Relaxed surfaces of PbO2 (P2/m)

Miller indices refer to the conventional cell with roughly a = 18.1 Å, b = 3.4 Å, c = 20.8 Å, beta = 109.7°. A slab's termination, or an adsorbate's site, needn't be the most stable one. Unless it was free, the lattice is the bulk crystal's, which may come from another functional.

A (001) slab (50 O and 25 Pb atoms), relaxed in r2SCAN:
75
Lattice="3.3557 0 0 0 18.1196 0 0 0 32.3938" pbc="T T F"
O 0 14.218 7.178
O 1.678 1.187 7.292
Pb 0 0 7.795
O 1.678 16.702 7.946
Pb 1.678 14.548 8.39
O 0 7.221 8.609
O 1.678 12.299 8.793
O 1.678 9.698 9.325
Pb 0 11.067 9.321
Pb 1.678 7.507 9.823
O 0 0.305 9.941
O 0 14.733 9.869
O 1.678 5.266 10.229
O 1.678 2.658 10.709
Pb 0 4.036 10.761
Pb 1.678 0.509 11.287
O 0 7.775 11.28
O 0 11.436 11.406
O 1.678 16.54 11.771
Pb 0 15.156 11.967
O 1.678 13.821 12.316
O 0 0.954 12.588
O 0 4.474 12.827
Pb 1.678 11.71 12.772
O 1.678 9.579 13.161
Pb 0 8.219 13.392
O 1.678 6.866 13.713
O 0 11.965 14.084
O 0 15.627 14.127
Pb 1.678 4.77 14.202
O 1.678 2.624 14.513
Pb 0 1.262 14.74
O 1.678 18.046 14.993
O 0 5.009 15.521
Pb 1.678 15.898 15.479
O 0 8.628 15.563
O 1.678 13.758 15.921
Pb 0 12.417 16.197
O 1.678 11.075 16.473
O 0 16.205 16.83
O 0 1.704 16.873
Pb 1.678 8.936 16.915
O 1.678 6.787 17.401
Pb 0 5.452 17.653
O 1.678 4.089 17.88
Pb 1.678 1.944 18.192
O 0 9.206 18.266
O 0 12.868 18.31
O 1.678 17.967 18.68
Pb 0 16.614 19.002
O 1.678 15.254 19.233
O 0 2.24 19.567
Pb 1.678 13.124 19.621
O 0 5.76 19.806
O 1.678 11.012 20.078
Pb 0 9.677 20.427
O 1.678 8.293 20.623
O 0 13.397 20.987
Pb 1.678 6.205 21.107
O 0 17.058 21.114
Pb 0 2.678 21.632
O 1.678 4.056 21.685
O 1.678 1.448 22.165
O 0 6.409 22.453
O 0 10.1 22.525
Pb 1.678 17.326 22.57
Pb 0 13.767 23.073
O 1.678 15.135 23.069
O 1.678 12.534 23.601
O 0 17.612 23.785
Pb 1.678 10.285 24.004
O 1.678 8.131 24.448
Pb 0 6.714 24.598
O 1.678 5.526 25.102
O 0 10.615 25.216

A (310) slab (200 O and 100 Pb atoms), relaxed in r2SCAN with the first 111 atoms held:
300
Lattice="20.7283 0 0 -5.8687 19.8472 0 0 0 25.9995" pbc="T T F"
O 15.118 3.989 10.899
O 2.512 11.537 10.893
O 5.085 3.321 10.974
O 13.182 11.004 10.977
Pb 14.967 16.816 11.005
O 2.106 2.576 11.118
O 10.233 10.033 11.1
Pb -1.912 15.817 11.06
O 12.786 2.105 11.218
O 0.146 9.616 11.187
Pb 2.006 15.31 11.237
O 9.808 1.157 11.328
O 17.965 8.557 11.318
Pb 5.845 14.499 11.318
O 7.848 8.114 11.383
Pb 9.685 13.728 11.407
O 4.945 7.14 11.531
Pb 13.552 13.107 11.535
O 1.391 19.127 11.526
O 15.65 6.553 11.626
Pb -3.354 12.233 11.597
O 12.637 5.7 11.733
O 9.112 17.667 11.74
O 2.58 5.167 11.817
Pb 4.379 10.871 11.834
Pb 0.534 11.696 11.752
O -0.431 4.118 11.892
Pb 8.245 10.165 11.948
O 6.289 16.538 11.908
O 10.2 3.791 11.988
O -3.808 16.211 12.004
Pb 15.956 8.633 12.144
Pb 12.111 9.459 12.062
O 13.909 15.162 12.079
O 7.378 2.663 12.156
O 3.852 14.629 12.163
Pb -0.885 8.096 12.299
O 0.839 13.776 12.27
O 15.098 1.202 12.37
Pb 2.938 7.222 12.361
O 11.544 13.189 12.364
Pb 6.804 6.601 12.489
O 8.641 12.215 12.513
Pb 10.644 5.83 12.577
O -1.476 11.772 12.578
O 6.681 19.172 12.568
Pb 14.483 5.019 12.659
O 16.343 10.713 12.709
O 3.703 18.224 12.678
Pb 18.402 4.512 12.836
O 6.256 10.296 12.796
O 14.383 17.753 12.777
Pb 1.522 3.514 12.891
O 3.308 9.325 12.919
O 11.404 17.008 12.921
O 13.978 8.792 13.003
O 1.372 16.34 12.997
Pb 5.461 2.996 13.078
Pb 9.33 2.162 13.172
O 0.946 7.413 13.216
O 11.055 7.907 13.155
O 9.106 14.815 13.208
O -1.532 15.484 13.164
Pb 13.195 1.334 13.265
O 8.655 6.003 13.432
O 18.785 6.517 13.385
O -3.925 13.33 13.404
O 6.204 13.844 13.357
Pb 1.665 18.514 13.524
O 16.392 4.363 13.625
O 5.754 5.032 13.582
O 3.805 11.941 13.635
O 13.913 12.434 13.573
Pb 5.529 17.685 13.617
Pb 9.399 16.852 13.712
O 13.488 3.507 13.792
O 0.882 11.055 13.787
O 3.455 2.839 13.868
O 11.552 10.522 13.87
Pb 13.338 16.334 13.898
O 0.476 2.094 14.012
O 8.604 9.551 13.994
Pb -3.542 15.335 13.954
O 11.157 1.623 14.111
O -1.483 9.134 14.08
Pb 0.376 14.829 14.13
O 8.178 0.675 14.222
O 16.335 8.075 14.211
Pb 4.216 14.017 14.212
O 6.219 7.633 14.277
Pb 8.055 13.246 14.3
O 3.315 6.658 14.425
Pb 11.922 12.625 14.429
O -0.239 18.645 14.42
O 14.02 6.071 14.519
Pb 15.745 11.751 14.491
O 11.008 5.218 14.626
Pb -1.096 11.214 14.645
O 7.482 17.185 14.633
O 0.951 4.685 14.71
Pb 2.749 10.389 14.727
O 18.668 3.636 14.786
Pb 6.615 9.683 14.841
O 4.66 16.056 14.802
O 8.57 3.309 14.881
O 15.29 15.729 14.897
O 5.748 2.181 15.05
Pb 14.326 8.151 15.038
Pb 10.481 8.977 14.955
O 12.279 14.68 14.972
O 2.222 14.147 15.057
O 4.965 17.672 7.109
O 12.07 8.608 7.278
O 12.511 15.569 7.323
O 1.987 16.354 7.276
Pb 13.464 4.068 7.416
Pb 9.758 4.206 7.4
O -0.51 13.876 7.387
O 9.518 14.932 7.496
Pb 16.833 1.902 7.737
O 7.187 12.861 7.746
O -3.534 13.439 7.715
O 11.492 7.559 7.83
Pb 8.904 18.435 7.798
O 8.682 5.927 7.887
O 14.803 11.397 7.897
O 4.112 12.196 7.903
Pb 12.848 17.624 7.888
O 18.688 4.481 7.991
O 11.976 9.823 8.025
Pb -3.894 16.687 8.008
Pb 4.918 19.552 8.018
O 11.433 1.637 8.221
O 4.12 3.141 8.197
O 1.916 10.017 8.159
O 14.789 2.603 8.329
O 6.329 2.775 8.283
O 17.44 4.132 8.297
O 2.141 5.996 8.341
O 9.166 8.868 8.262
O -1.127 9.151 8.251
Pb 0.445 15.426 8.334
Pb 3.855 16.269 8.31
O 5.094 2.219 8.375
Pb 7.659 14.828 8.422
O 6.316 7.623 8.535
Pb 11.349 14.363 8.471
O 1.493 4.821 8.597
O 3.487 5.84 8.649
O 17.159 7.055 8.621
Pb 15.277 13.339 8.634
O 14.165 5.787 8.717
Pb -1.787 12.778 8.683
O 2.959 19.475 8.673
Pb 2.269 12.032 8.843
O 10.78 17.911 8.806
O 11.693 4.351 8.861
Pb 5.931 11.694 8.92
O 7.774 16.939 8.934
O -1.976 16.182 8.988
Pb 9.752 10.622 9.073
O 5.482 15.068 9.064
O 15.408 15.38 9.1
O 9.103 3.167 9.243
Pb 17.787 8.965 9.248
Pb 13.931 10.093 9.244
O 2.177 14.266 9.228
Pb 0.696 8.815 9.31
Pb 8.338 7.208 9.43
O 10.273 12.635 9.404
O 13.137 13.431 9.381
Pb 4.615 7.896 9.541
O 8.206 19.616 9.547
O 0.157 12.115 9.582
O 16.787 1.286 9.731
Pb 12.31 6.409 9.718
O -2.815 11.169 9.693
O -4.608 17.876 9.672
Pb 16.131 5.611 9.753
Pb -0.754 5.017 9.887
O 4.909 10.02 9.905
O 7.771 10.905 9.937
O 5.31 18.662 9.918
O 15.726 9.238 10.017
Pb 3.243 3.949 10.096
O 13.04 17.314 10.065
Pb 10.976 2.641 10.237
Pb 7.217 3.498 10.199
O 3.107 16.81 10.187
O -0.254 7.089 10.348
O 2.633 8.028 10.275
O 12.927 8.425 10.265
O 10.714 15.252 10.341
Pb 14.855 1.786 10.388
O 0.192 16.004 10.368
O 10.301 6.557 10.507
O 7.821 14.271 10.476
O -2.232 13.756 10.577
O 7.324 5.557 10.656
O 15.519 12.759 10.69
Pb 7.21 18.145 10.732
Pb 3.257 19.011 10.701
O 17.983 5.032 10.826
O 5.339 12.527 10.78
Pb 11.068 17.329 10.832
O -0.783 13.262 15.088
Pb 1.313 6.734 15.228
Pb 18.166 7.636 15.204
O 9.912 12.725 15.21
O 13.438 0.811 15.385
O -3.103 11.298 15.422
O 7.002 11.73 15.362
Pb 9.011 5.417 15.505
Pb 5.196 6.148 15.452
O 4.897 18.641 15.471
Pb 12.87 4.56 15.577
O 4.578 9.852 15.592
O 14.729 10.203 15.564
O 9.901 16.43 15.729
O 2.035 17.851 15.685
Pb 0.054 3.105 15.768
Pb 16.785 4.151 15.751
O 12.328 8.356 15.814
O 1.629 8.825 15.751
O 12.817 17.164 15.826
Pb 3.803 2.642 15.963
O -0.708 6.905 16.003
O -0.327 15.71 16.023
Pb 11.35 0.811 16.105
Pb 7.803 1.731 16.058
O 9.393 7.485 16.094
O 7.419 14.292 16.212
O -3.202 14.948 16.177
O 14.756 3.781 16.332
O 4.549 13.397 16.346
O 7.026 5.483 16.352
O 17.114 6.151 16.384
O 15.216 12.716 16.398
Pb -0.078 17.903 16.396
Pb 3.806 17.031 16.486
O 12.284 12.061 16.566
O 1.93 2.419 16.748
O 4.224 4.609 16.686
O 2.215 11.384 16.672
Pb 7.915 16.387 16.676
O -2.751 18.14 16.747
O 10.014 10.083 16.829
O -0.769 10.751 16.816
Pb 15.486 14.799 16.796
Pb 11.838 15.632 16.825
O -2.849 19.369 16.81
O 12.197 2.785 16.971
O 6.811 9.247 16.968
O 9.554 1.068 17.092
O 17.783 8.667 17.1
Pb 2.52 13.599 17.109
Pb -1.161 13.976 17.054
Pb 14.384 1.817 17.215
O 14.567 7.659 17.161
O 4.648 7.239 17.265
Pb 10.21 12.248 17.271
Pb 6.495 12.559 17.253
O 17.156 3.017 17.445
O 12.356 5.589 17.37
O 1.56 6.216 17.353
Pb 14.134 11.066 17.425
O -0.556 4.017 17.51
O 9.31 4.555 17.476
Pb -2.887 10.829 17.494
Pb 1.108 9.742 17.611
O 6.836 2.42 17.702
Pb 4.765 9.444 17.663
O 6.661 19.284 17.664
O 3.015 15.609 17.759
O 5.753 17.215 17.836
Pb 12.543 7.831 17.866
O 10.659 14.306 17.863
O 13.842 15.109 17.897
O 4.127 0.112 18.047
Pb -0.441 6.473 18.043
Pb 8.937 8.554 18.02
O 4.252 1.352 18.062
O -2.504 12.861 18.149
O 0.67 13.564 18.062
O 8.365 12.18 18.246
Pb 7.229 4.461 18.317
Pb 16.521 7.274 18.291
Pb 3.435 5.857 18.445
O 16.006 10.612 18.438
O 5.238 11.41 18.424
O 10.473 17.316 18.367
O 5.987 18.419 18.459
Pb 11.179 4.159 18.563
O 2.94 9.158 18.623
O 12.974 9.854 18.588
O 9.289 17.051 18.668
O -0.064 8.448 18.753
O 10.833 7.599 18.906
Pb 18.603 3.492 18.969
O 18.682 5.778 19.074

A (100) slab (50 O and 25 Pb atoms), relaxed in r2SCAN:
75
Lattice="3.3557 0 0 0 20.6967 0 0 0 36.364" pbc="T T F"
O 1.678 15.648 7.178
Pb 0 15.787 8.45
O 0 13.738 9.269
O 1.678 16.273 9.8
Pb 1.678 12.836 10.354
O 0 11.58 10.816
O 0 18.71 10.777
O 1.678 9.018 10.863
Pb 1.678 17.692 11.503
Pb 0 9.605 11.969
O 1.678 13.961 12.13
O 0 16.548 12.457
O 0 7.63 13.059
O 1.678 10.362 13.231
Pb 0 14.636 13.386
O 1.678 19.014 13.394
Pb 1.678 6.581 13.943
O 0 5.267 14.28
O 0 12.686 14.351
O 1.678 2.626 14.547
O 1.678 15.176 14.626
Pb 0 19.383 14.702
Pb 1.678 11.495 15.067
Pb 0 3.367 15.571
O 1.678 7.712 15.738
O 0 17.507 15.703
O 0 10.316 15.82
O 1.678 20.22 15.786
Pb 1.678 16.321 16.438
O 1.678 4.366 16.66
Pb 0 8.455 16.925
O 1.678 12.633 16.961
O 0 1.712 17.058
O 0 15.199 17.165
Pb 1.678 0.567 17.783
O 0 6.612 18.052
O 1.678 9.122 18.096
Pb 0 13.287 18.182
O 1.678 17.452 18.268
O 0 19.962 18.312
Pb 1.678 5.31 18.581
O 0 11.375 19.199
O 0 4.166 19.306
O 1.678 13.941 19.403
Pb 0 18.12 19.439
O 1.678 1.511 19.705
Pb 1.678 10.254 19.926
O 0 16.258 20.544
O 1.678 6.354 20.578
O 1.678 18.863 20.626
O 0 9.067 20.661
Pb 0 2.51 20.793
Pb 1.678 15.08 21.297
Pb 0 7.191 21.662
O 1.678 11.398 21.738
O 1.678 3.252 21.817
O 0 13.889 22.013
O 0 0.611 22.084
Pb 1.678 19.993 22.421
O 1.678 7.56 22.97
Pb 0 11.938 22.978
O 1.678 16.213 23.133
O 0 18.945 23.305
O 0 10.026 23.907
O 1.678 12.614 24.234
Pb 0 16.969 24.395
Pb 1.678 8.883 24.861
O 0 14.995 25.548
O 1.678 17.556 25.501
O 0 7.865 25.587
Pb 1.678 13.739 26.01
O 1.678 10.301 26.564
O 0 12.836 27.095
Pb 0 10.787 27.914
O 1.678 10.927 29.186

A (31-1) slab (200 O and 100 Pb atoms), relaxed in r2SCAN with the first 114 atoms held:
300
Lattice="20.7283 0 0 -7.4984 19.5802 0 0 0 26.2729" pbc="T T F"
O -1.483 9.135 10.998
Pb 15.745 11.784 11.017
O 5.052 18.79 10.952
Pb 9.33 2.105 11.131
O 5.754 5.004 11.111
O 12.279 14.752 11.061
Pb -1.096 11.276 11.249
O 2.222 14.237 11.223
O 2.073 17.869 11.201
Pb 13.195 1.3 11.345
O 16.392 4.349 11.253
O 16.335 8.107 11.284
O 6.219 7.679 11.414
O 12.753 17.418 11.369
O 13.488 3.527 11.545
Pb 2.749 10.472 11.453
O -0.79 13.409 11.455
O 9.915 12.843 11.635
O 9.774 16.702 11.622
O 3.455 2.878 11.718
O 3.315 6.737 11.705
Pb 6.615 9.79 11.67
O -0.258 16.053 11.795
O 14.02 6.171 11.885
Pb 10.481 9.109 11.887
O 7.011 11.901 11.926
O 0.476 2.162 11.971
Pb 0.035 18.28 11.995
O 11.157 1.711 12.139
O 11.008 5.343 12.117
Pb 14.326 8.304 12.091
O -3.105 11.473 12.056
O -3.162 15.231 12.087
O 7.476 14.576 12.229
Pb 3.9 17.475 12.209
O 0.951 4.828 12.279
Pb -2.515 7.796 12.323
O 14.713 10.445 12.342
O 8.178 0.79 12.388
Pb 7.769 16.664 12.426
O 18.668 3.802 12.508
Pb 1.308 6.941 12.513
O 4.626 10.046 12.489
O 4.575 13.638 12.52
O 15.173 13.136 12.642
O 8.57 3.492 12.651
Pb 5.175 6.346 12.732
Pb 11.708 16.18 12.687
O 1.678 9.104 12.755
Pb 9.014 5.596 12.933
O 12.348 8.589 12.916
O 12.284 12.275 12.942
Pb -5.172 15.2 12.89
O -1.869 18.543 12.861
O 5.748 2.401 12.984
Pb 12.853 4.806 13.134
O 2.175 11.796 13.076
Pb -1.253 14.725 13.139
O 9.425 7.735 13.197
O -0.683 7.256 13.331
Pb 2.586 13.935 13.34
O 5.852 17.13 13.288
O 13.469 0.988 13.412
Pb 16.772 4.331 13.383
O -0.748 10.942 13.357
O 9.922 10.428 13.518
Pb 6.426 13.186 13.541
Pb -0.108 3.352 13.586
O 17.155 6.395 13.631
O 3.03 16.039 13.622
Pb 3.831 2.867 13.847
O 7.026 5.893 13.753
O 6.974 9.485 13.784
Pb 10.292 12.59 13.76
O 13.661 15.729 13.765
O -3.113 9.086 13.931
O 3.422 18.741 13.885
O 4.124 4.955 14.044
Pb 14.115 11.735 13.95
O 10.65 14.703 13.994
Pb 7.701 2.056 14.064
O 0.444 17.82 14.134
O 14.762 4.3 14.186
O 14.706 8.058 14.217
Pb -2.726 11.227 14.182
O 0.592 14.188 14.156
Pb 11.565 1.251 14.278
O 4.589 7.63 14.347
O 11.124 17.369 14.302
Pb 1.119 10.422 14.386
O -2.42 13.36 14.388
O 11.858 3.478 14.478
O 1.685 6.688 14.638
Pb 4.985 9.741 14.603
O 8.285 12.794 14.568
O 8.145 16.653 14.554
O 1.826 2.829 14.651
O -1.888 16.004 14.728
O 12.391 6.122 14.818
Pb 8.851 9.06 14.82
O 19.575 2.113 14.904
O 5.382 11.852 14.858
Pb -1.595 18.231 14.928
O 9.378 5.294 15.05
Pb 12.696 8.255 15.023
O 15.993 11.424 14.989
O -4.792 15.182 15.02
O 9.527 1.662 15.072
Pb 2.27 17.426 15.142
O -0.679 4.779 15.212
O 5.846 14.527 15.161
O 6.548 0.741 15.321
Pb 16.584 7.747 15.256
O 13.084 10.396 15.275
O 15.992 1.893 6.969
Pb 16.371 4.129 7.083
O 5.768 12.113 7.111
O 2.798 10.986 7.418
Pb 9.801 13.094 7.545
O 13.435 10.746 7.553
Pb 5.694 14.099 7.645
O 6.274 16.066 7.615
Pb -0.472 3.256 7.81
Pb 3.463 3.446 7.835
O 1.518 5.844 7.764
O 10.464 9.818 7.829
O 0.271 5.849 7.881
O 0.308 9.285 7.903
Pb -2.99 10.98 7.889
O 8.545 18.136 7.92
Pb 11.088 2.011 8.047
Pb 13.652 12.717 8.101
O 13.975 14.73 8.114
O 8.99 4.491 8.205
O -2.666 8.6 8.243
O 3.835 18.219 8.225
O 7.376 18.683 8.195
O -4.657 16.97 8.33
O -5.854 17.29 8.255
O 7.76 4.519 8.367
O 8.019 7.716 8.357
Pb 0.922 11.271 8.437
O 3.775 14.239 8.382
Pb 7.029 0.993 8.539
O 18.06 3.74 8.504
Pb 4.568 10.861 8.502
O 0.809 13.342 8.49
O 14.908 3.664 8.645
O 4.983 6.597 8.649
O 11.353 16.604 8.636
Pb 15.049 1.488 8.689
O 11.596 12.87 8.737
O 1.199 16.206 8.714
O 1.672 2.558 8.77
O 15.701 6.248 8.826
Pb 8.548 9.685 8.803
O 8.622 11.832 8.913
Pb 12.223 9.493 8.955
O 4.92 2.293 9.071
O 12.515 5.414 9.077
O -1.311 11.403 9.141
O 9.027 14.528 9.119
O -1.754 15.348 9.105
Pb 1.93 18.1 9.143
O 9.555 0.811 9.186
O 12.892 1.508 9.178
Pb 16.142 8.23 9.197
Pb 5.536 17.395 9.221
O 2.633 4.994 9.348
Pb -0.748 8.104 9.286
O 6.325 10.018 9.409
O 16.203 10.36 9.351
O -4.103 13.01 9.495
Pb 9.446 16.615 9.471
O 10.182 3.532 9.612
Pb 3.179 7.117 9.63
Pb 6.847 6.529 9.685
O 3.421 9.221 9.721
O 6.185 13.663 9.692
Pb 13.203 16.128 9.71
O -0.362 4.093 9.784
O -0.122 18.788 9.845
O 13.944 8.559 9.851
Pb 10.759 5.749 10.046
Pb 0.265 14.784 9.999
Pb -3.537 14.995 9.974
O 7.433 2.445 10.126
Pb 14.396 5.008 10.13
O 10.99 7.934 10.109
O 13.851 12.218 10.144
O 3.833 11.849 10.225
O 1.052 7.357 10.316
O 7.416 16.949 10.337
Pb 4.135 14.008 10.424
Pb 18.379 4.494 10.456
O -2.013 6.6 10.491
O 0.916 10.858 10.523
O 15.213 0.978 10.647
Pb 8.055 13.218 10.568
O 4.527 16.137 10.649
Pb 1.533 3.43 10.716
O 8.73 5.953 10.744
O 11.525 10.542 10.662
O -5.462 15.619 10.761
O 8.599 9.525 10.915
Pb 11.888 12.673 10.871
Pb 5.513 2.946 10.955
Pb 6.087 16.585 15.318
Pb -0.288 6.858 15.402
O 3.001 10.006 15.358
O 17.062 3.912 15.511
O 2.871 13.579 15.529
O 7.073 3.394 15.624
O 0.075 8.989 15.611
Pb 10.068 16.102 15.557
O -3.613 18.553 15.626
Pb 3.545 6.313 15.705
O 10.684 8.674 15.75
Pb 7.465 5.523 15.849
O 13.613 12.931 15.782
Pb 13.95 15.038 15.817
O 4.184 2.582 15.936
O 7.767 7.682 16.048
O 10.548 12.174 15.957
O -2.251 7.313 16.128
Pb -2.796 14.523 16.142
O 4.167 17.086 16.146
O 0.61 11.597 16.164
Pb 0.841 13.782 16.227
Pb 15.137 4.536 16.299
Pb 11.335 4.747 16.274
O 11.722 0.744 16.428
O -2.344 10.972 16.422
O 11.962 15.438 16.489
Pb 19.125 3.404 16.563
O 5.415 5.868 16.581
O 8.179 10.31 16.552
Pb 8.421 12.414 16.643
Pb 4.753 13.002 16.588
O 1.418 16 16.661
Pb 2.154 2.916 16.802
O 15.703 6.521 16.778
O 16.125 9.171 16.922
O 5.275 9.514 16.864
O 8.968 14.537 16.925
Pb 12.348 11.427 16.987
Pb 9.67 1.431 17.13
Pb 6.064 2.136 17.052
O 12.911 8.128 17.132
Pb 16.187 11.301 17.076
O -1.292 18.023 17.095
O 2.045 18.72 17.087
O 13.354 4.183 17.168
O 2.573 5.003 17.154
O -0.914 14.117 17.196
O 6.681 17.239 17.202
Pb -0.623 10.038 17.318
O 2.978 7.699 17.36
O -4.1 13.284 17.447
O 0.005 6.662 17.536
Pb 3.052 9.846 17.47
O 9.929 16.974 17.503
O 0.247 2.927 17.637
O 10.401 3.325 17.559
O 6.617 12.934 17.623
O -3.308 15.867 17.628
Pb -3.449 18.043 17.584
Pb 4.572 18.538 17.734
O 10.791 6.189 17.783
Pb 10.678 8.26 17.836
Pb 7.032 8.67 17.771
O 14.268 15.792 17.769
O 16.258 2.561 17.943
O 7.826 5.292 17.891
O 3.581 11.815 17.916
O 3.84 15.012 17.906
O 7.765 1.312 18.048
O 17.454 2.241 18.018
O 14.266 10.931 18.03
O 4.225 0.848 18.078
O 2.61 15.04 18.068
O 18.354 4.802 18.159
Pb -2.051 6.814 18.172
Pb 0.513 17.52 18.226
O 3.056 1.395 18.353
Pb 14.59 8.551 18.384
O 1.136 9.714 18.444
O 11.292 10.246 18.37
O 11.329 13.682 18.392
Pb 8.137 16.085 18.438
O 10.082 13.687 18.508
Pb 12.072 16.275 18.463
Pb 5.906 5.432 18.628
O 5.326 3.465 18.658
Pb 1.799 6.437 18.728
O -1.835 8.786 18.72
O 8.802 8.545 18.855
O 5.832 7.418 19.161
Pb -4.77 15.402 19.19
O -4.392 17.638 19.304

A (20-1) slab (100 O and 50 Pb atoms), relaxed in r2SCAN with the first 95 atoms held:
150
Lattice="3.3557 0 0 0 39.4352 0 0 0 34.2705" pbc="T T F"
Pb 0 21.277 11.413
O 1.678 7.029 11.51
O 1.678 35.816 11.68
O 0 19.108 11.896
O 0 16.367 12.019
Pb 1.678 17.777 12.125
Pb 0 14.214 12.272
O 1.678 28.535 12.32
O 0 12.03 12.484
Pb 1.678 10.655 12.597
O 0 9.284 12.728
O 1.678 32.186 12.831
Pb 0 7.083 12.89
O 1.678 21.532 12.853
O 0 4.933 13.045
Pb 1.678 3.455 13.148
O 0 2.217 13.265
O 1.678 25.117 13.454
O 1.678 14.318 13.643
O 0 37.219 13.832
Pb 1.678 35.98 13.949
O 0 34.502 14.053
O 1.678 17.903 14.244
Pb 0 32.352 14.207
O 1.678 7.249 14.266
O 0 30.151 14.369
Pb 1.678 28.78 14.5
O 0 27.405 14.613
O 1.678 10.9 14.777
Pb 0 25.222 14.825
Pb 1.678 21.658 14.972
O 0 23.068 15.078
O 0 20.327 15.201
O 1.678 3.619 15.418
O 1.678 32.406 15.587
Pb 0 18.158 15.684
Pb 1.678 14.584 15.801
O 0 15.904 15.752
O 0 13.201 16.041
Pb 0 11.038 16.134
O 1.678 25.37 16.195
O 1.678 36.218 16.205
O 0 8.856 16.319
Pb 1.678 7.519 16.408
O 0 6.117 16.521
Pb 0 4.011 16.71
O 1.678 28.93 16.681
O 1.678 18.285 16.954
O 1.678 21.717 17.229
O 1.678 11.085 17.516
O 0 33.915 17.639
Pb 0 36.032 17.555
Pb 1.678 32.524 17.744
O 0 31.191 17.848
O 1.678 14.808 18.028
Pb 0 29.037 18.046
O 1.678 3.832 18.065
O 0 26.883 18.245
Pb 1.678 25.55 18.349
Pb 0 22.043 18.538
O 0 24.16 18.454
O 1.678 7.555 18.577
O 1.678 36.358 18.864
O 1.678 0.355 19.139
Pb 0 14.628 19.383
O 1.678 29.145 19.412
O 0 12.523 19.572
Pb 1.678 11.12 19.684
O 0 9.783 19.774
O 1.678 21.857 19.887
O 1.678 32.704 19.898
Pb 0 7.602 19.959
O 0 5.438 20.051
O 0 2.736 20.341
Pb 1.678 4.056 20.291
Pb 0 0.481 20.409
O 1.678 25.669 20.506
O 1.678 15.021 20.675
O 0 37.748 20.891
O 0 35.007 21.014
Pb 1.678 36.417 21.12
O 1.678 7.739 21.315
Pb 0 32.853 21.268
O 0 30.67 21.48
Pb 1.678 29.295 21.593
O 0 27.924 21.723
O 1.678 0.736 21.849
O 1.678 11.391 21.827
Pb 0 25.723 21.886
O 0 23.572 22.04
Pb 1.678 22.095 22.143
O 0 20.856 22.261
O 1.678 4.321 22.45
O 1.678 32.958 22.639
O 0 16.423 22.827
O 1.678 17.915 7.259
O 1.678 10.325 7.7
O 1.678 2.825 8.308
O 0 15.372 8.348
Pb 0 17.6 8.502
O 0 12.705 8.587
Pb 1.678 14.042 8.775
Pb 0 10.436 8.95
O 0 8.147 9.036
O 1.678 35.842 8.998
O 0 5.487 9.135
Pb 1.678 6.859 9.408
Pb 0 3.302 9.502
O 1.678 28.408 9.601
O 1.678 17.536 9.918
O 1.678 21.13 10.153
O 0 33.412 10.313
Pb 0 35.636 10.271
O 1.678 10.52 10.416
O 0 30.748 10.556
Pb 1.678 32.074 10.725
O 1.678 3.479 10.916
O 1.678 14.06 10.88
O 0 26.194 10.945
Pb 0 28.458 10.856
O 0 23.546 11.179
Pb 1.678 24.891 11.339
Pb 1.678 15.16 22.851
O 0 13.765 23.079
Pb 0 11.562 23.303
O 1.678 25.856 23.287
O 1.678 36.494 23.258
Pb 1.678 7.959 23.436
O 0 9.303 23.541
O 0 6.664 23.808
O 1.678 29.444 23.766
Pb 1.678 0.823 23.936
Pb 0 4.395 23.929
O 0 2.164 24.188
O 1.678 22.464 24.347
O 0 38.949 24.361
O 1.678 11.624 24.555
Pb 0 36.742 24.73
Pb 1.678 33.135 24.758
O 0 34.475 24.945
O 0 31.825 25.11
O 1.678 4.534 25.174
Pb 0 29.562 25.229
Pb 1.678 25.964 25.388
O 0 27.293 25.555
Pb 0 22.434 25.77
O 0 24.648 25.873
O 1.678 36.862 25.967
O 1.678 29.649 26.481
O 1.678 22.091 27.01

A (10-1) slab (50 O and 25 Pb atoms), relaxed in r2SCAN with the first 54 atoms held:
75
Lattice="3.3557 0 0 0 22.6577 0 0 0 33.1129" pbc="T T F"
O 0 2.147 11.487
O 0 13.385 11.539
O 1.678 7.261 11.786
Pb 1.678 3.33 11.871
Pb 1.678 14.65 11.973
O 1.678 18.65 12.028
O 1.678 10.886 12.162
O 0 4.728 12.362
O 0 15.968 12.429
Pb 0 6.762 13.074
Pb 0 17.944 13.192
O 0 8.847 13.799
O 1.678 2.579 14.019
O 1.678 13.959 14.022
Pb 1.678 10.157 14.224
O 1.678 6.368 14.403
O 1.678 17.723 14.523
O 0 11.464 14.666
Pb 0 13.552 15.338
Pb 0 2.427 15.361
O 0 4.434 16.023
O 0 15.63 15.961
O 1.678 20.764 16.138
O 1.678 9.517 16.322
O 1.678 1.724 16.533
Pb 1.678 5.766 16.476
O 1.678 13.104 16.638
Pb 1.678 16.882 16.618
O 0 7.028 16.925
O 0 18.194 16.936
Pb 0 20.376 17.354
Pb 0 9.104 17.622
O 0 22.472 18.187
O 0 11.127 18.395
O 1.678 4.938 18.481
O 1.678 16.156 18.613
Pb 1.678 1.046 18.665
Pb 1.678 12.491 18.724
O 1.678 20.039 18.777
O 1.678 8.599 18.909
O 0 2.41 18.994
O 0 13.722 19.203
Pb 0 4.432 19.768
Pb 0 15.818 20.036
O 0 6.508 20.464
O 0 18 20.454
O 1.678 0.432 20.752
Pb 1.678 19.313 20.772
Pb 1.678 7.771 20.913
O 1.678 11.813 20.856
O 1.678 4.02 21.068
O 1.678 15.43 21.251
O 0 9.102 21.366
O 0 20.565 21.429
O 1.678 4.505 7.148
Pb 0 4.521 8.433
O 0 6.682 8.932
O 1.678 11.708 9.572
O 1.678 4.219 9.824
Pb 1.678 7.811 9.753
O 0 9.149 9.914
Pb 0 11.255 10.753
Pb 0 11.113 22.021
Pb 0 0.01 22.16
O 0 2.15 22.931
O 1.678 7.066 22.921
Pb 1.678 3.485 23.133
O 1.678 11.206 23.417
O 1.678 22.314 23.367
O 0 4.649 23.84
Pb 0 6.865 24.389
O 0 9.059 24.686
Pb 1.678 10.282 25.424
O 1.678 6.633 25.623
O 0 11.222 26.294
